Relaxed structures from a DFT study of VP (P63/mmc)

They can include metastable forms and reference structures, such as a clean host or a free molecule. Learned potentials proposed many of the starting structures, and made any amorphous part.

A crystal (VP), relaxed in rev-vdW-DF2:
{"group": "P6_3/mmc", "cell": {"a": 3.133, "c": 6.243}, "sites": [["P", "2c", "1/3", "2/3", 0.25], ["V", "2a", 0, 0, 0]]}
